Crystal record: Li2CrSe2 (P-4m2)

Li2CrSe2 was built from Li2VSe2 (P-4m2; itself a randomly generated crystal) by replacing V by Cr.

The geometry is from PBEsol (VASP, 520 eV cutoff) under symmetry constraints. Values from the machine-learned potential MACE-MPA-0 follow a separate relaxation.

Computing times, on virtual CPUs of a shared Intel Xeon server
Method | k-points | One run
PBEsol (VASP) | 9×9×6 | 1.9 min on 1 CPU
r2SCAN+rVV10 (VASP) | 9×9×6 | 7.9 min on 2 CPUs
HSEsol (VASP) | 5×5×3 | 10 min on 2 CPUs
MACE-MPA-0 | n/a | under 1 s on 1 CPU
One run is the wall time to compute the 5-atom cell from scratch, at fixed geometry with those k-points, plus any analysis of its bands, orbitals and charges, which differs between methods.

The density of states is a broadened average over interpolated bands, and can be 20% or more from the value at the Fermi level itself. Bulk Li2CrSe2 was computed with parallel spins. At its relaxed geometry under PBEsol, the lower of two antiparallel starts ends about 15 meV per magnetic atom higher, and no other order was tried.

The crystal is tetragonal (P-4m2). Its primitive cell in JSON:
{"lattice_angstrom": [[4.1343, 0.0, 0.0], [0.0, 4.1343, 0.0], [0.0, 0.0, 5.9747]], "species": ["Li", "Li", "Cr", "Se", "Se"], "fractional": [[0.0, 0.0, 0.5], [0.0, 0.0, 0.0], [0.5, 0.5, 0.5], [0.5, 0.0, 0.7369], [0.0, 0.5, 0.2631]]}

Property | PBEsol | MACE-MPA-0
Formation energy (eV/atom) | −0.717 | −0.791
Spin moment per atom (μB) | 0.80 | n/a
Volume per atom (Å³) | 20.42 | 21.97
Bulk modulus (GPa) | n/a | 28
Density of states at E_F (states/eV per atom) | 0.41 | n/a

It has no band gap in PBEsol, and the states at the Fermi level are mainly Cr d.

At 0 K, MACE-MPA-0 finds no imaginary vibration in a supercell of 40 atoms.